Relaxed point defects in GeO (P212121)

Each is one defect in a periodic cell, named by the atoms that it adds and removes. Nearby atoms may have rearranged, and its site needn't be the most stable one. Unless it was free, the lattice is the bulk crystal's, which may come from another functional.

One interstitial O atom (Ge32O33), loosely relaxed in r2SCAN:
65
Lattice="0 10.0658 0 -9.2443 5.0329 0 0 0 10.6061" pbc="T T T"
Ge -0.504 7.358 0.134
Ge -0.655 2.428 0.212
Ge -5.036 7.368 0.185
Ge -5.192 12.54 0.199
O -5.922 9.182 0.63
O -8.319 10.833 0.585
O -1.434 4.13 0.713
O -6.012 4.175 0.693
O -1.332 9.249 0.705
O -4.557 2.684 2.042
O -9.18 7.684 1.994
O -4.494 7.696 2.023
O -9.155 12.726 1.969
Ge -7.86 11.446 2.513
Ge -1.271 8.91 2.594
Ge -5.938 3.945 2.667
Ge -1.262 3.949 2.68
Ge -7.917 6.42 2.678
Ge -3.231 6.445 2.735
Ge -5.875 8.93 2.674
Ge -3.286 11.508 2.704
O -0.045 0.144 3.309
O -4.632 5.188 3.331
O -9.191 10.204 3.302
O -4.625 10.182 3.337
O -7.915 6.768 4.612
O -3.29 11.807 4.641
O -3.269 6.772 4.652
O -7.921 11.849 4.741
Ge -8.718 5.047 5.174
Ge -4.066 5.05 5.189
Ge -4.044 10.09 5.204
Ge -8.639 10.172 5.182
Ge -6.391 7.555 5.42
Ge -1.791 2.561 5.481
Ge -1.749 7.581 5.486
Ge -6.395 12.603 5.457
O -0.994 0.837 6.002
O -5.609 5.852 5.991
O -0.982 5.858 5.993
O -5.577 10.886 6.02
O -2.441 2.355 7.33
O -7.035 7.418 7.262
O -2.407 7.381 7.331
O -6.96 12.462 7.346
Ge -1.059 1.107 7.941
Ge -5.691 6.116 7.934
Ge -8.41 8.536 7.864
Ge -5.639 11.185 7.942
Ge -3.684 3.622 8.011
Ge -1.041 6.141 7.955
Ge -3.652 8.63 8.022
Ge -8.303 13.634 7.979
O -6.987 4.912 8.606
O -2.306 4.877 8.637
O -7.035 9.945 8.574
O -2.282 9.901 8.628
O -3.703 3.308 9.94
O -8.348 8.217 9.882
O -3.611 8.271 9.947
O -8.293 13.307 9.892
Ge -7.368 9.673 10.33
Ge -7.564 4.94 10.489
Ge -2.895 5.004 10.493
Ge -2.845 10.008 10.518

One interstitial O atom (Ge32O33, charge -1, atomic moments summing to 0.8 μB), loosely relaxed in r2SCAN:
65
Lattice="0 10.0658 0 -9.2443 5.0329 0 0 0 10.6061" pbc="T T T"
Ge -5.122 7.557 0.137
Ge -0.439 7.666 0.141
Ge -0.463 2.296 0.198
Ge -5.242 12.561 0.27
O -1.387 4.309 0.686
O -8.331 5.89 0.68
O -5.987 9.229 0.699
O -1.387 9.247 0.734
O -6.009 4.248 0.783
O -4.545 7.702 2
O -9.146 7.826 1.999
O -9.067 12.838 1.988
O -4.631 2.674 2.09
Ge -1.315 3.964 2.563
Ge -7.961 6.407 2.564
Ge -5.935 8.935 2.647
Ge -5.979 4.039 2.749
Ge -3.245 6.488 2.685
Ge -1.25 9 2.676
Ge -7.908 11.48 2.691
Ge -3.306 11.518 2.698
O -0.161 0.332 3.247
O -4.597 5.181 3.341
O -0.094 5.275 3.306
O -4.65 10.194 3.304
O -3.22 6.758 4.63
O -7.851 11.743 4.644
O -3.242 11.724 4.649
O -7.903 6.735 4.914
Ge -4.046 10 5.147
Ge -8.726 10.054 5.148
Ge -8.648 5.037 5.241
Ge -3.985 5.071 5.19
Ge -1.742 2.482 5.484
Ge -6.369 7.55 5.516
Ge -1.746 7.595 5.523
Ge -6.34 12.532 5.483
O -5.477 5.896 5.983
O -0.974 5.855 6.011
O -5.536 10.827 6.014
O -0.958 0.803 6.127
O -2.443 2.373 7.348
O -7.713 4.888 7.316
O -6.956 12.342 7.329
O -2.434 7.357 7.368
O -6.766 7.433 7.482
Ge -6.126 5.655 7.821
Ge -8.502 13.341 7.828
Ge -0.993 1.263 8.006
Ge -3.756 3.564 8.049
Ge -1.067 6.029 7.965
Ge -8.218 8.554 8.015
Ge -3.534 8.767 8.003
Ge -5.601 11.086 7.96
O -2.45 4.857 8.613
O -6.911 9.909 8.656
O -2.114 9.933 8.68
O -8.212 13.595 9.765
O -8.29 8.296 9.923
O -3.641 8.41 9.912
O -3.759 3.306 10
Ge -7.169 5.084 10.198
Ge -2.925 5.012 10.519
Ge -7.538 10.003 10.498
Ge -2.822 10.132 10.502
